Relaxed structures from a DFT study of the gas-phase ligand exchange HfCl4 + AlI3 → HfCl3I + AlClI2

They can include metastable forms and fragments. Learned potentials proposed many of the starting structures.

A free molecule (3 Cl, 1 Hf and 1 I atoms, singlet), relaxed in ωB97X-D3(BJ):
5
pbc="F F F"
Hf -0.022 0.005 0.061
Cl 1.674 -0.483 1.556
Cl -1.768 -1.48 0.372
Cl -0.772 2.161 0.428
I 0.889 -0.203 -2.417

The products' complex (1 Al, 4 Cl, 1 Hf and 3 I atoms, singlet), relaxed in ωB97X-D3(BJ):
9
pbc="F F F"
Hf 0.756 0.942 0.383
Cl 2.777 1.2 -0.725
Cl -1.663 -0.036 1.037
Cl -0.119 3.089 0.35
Cl 0.927 -1.724 0.077
Al -1.118 -1.367 -0.607
I 1.541 0.698 2.915
I -0.56 0.437 -2.273
I -2.542 -3.239 -1.157

An intermediate (1 Al, 4 Cl, 1 Hf and 3 I atoms, singlet), relaxed in ωB97X-D3(BJ):
9
pbc="F F F"
Hf -1.217 0.642 -0.843
Cl -1.953 2.847 -0.965
Cl -3.282 -0.412 -0.863
Cl -0.296 -1.639 0.031
Cl -0.087 0.411 -2.836
Al 1.454 -0.833 1.143
I 0.386 1.53 1.325
I 1.61 -1.855 3.35
I 3.383 -0.69 -0.343
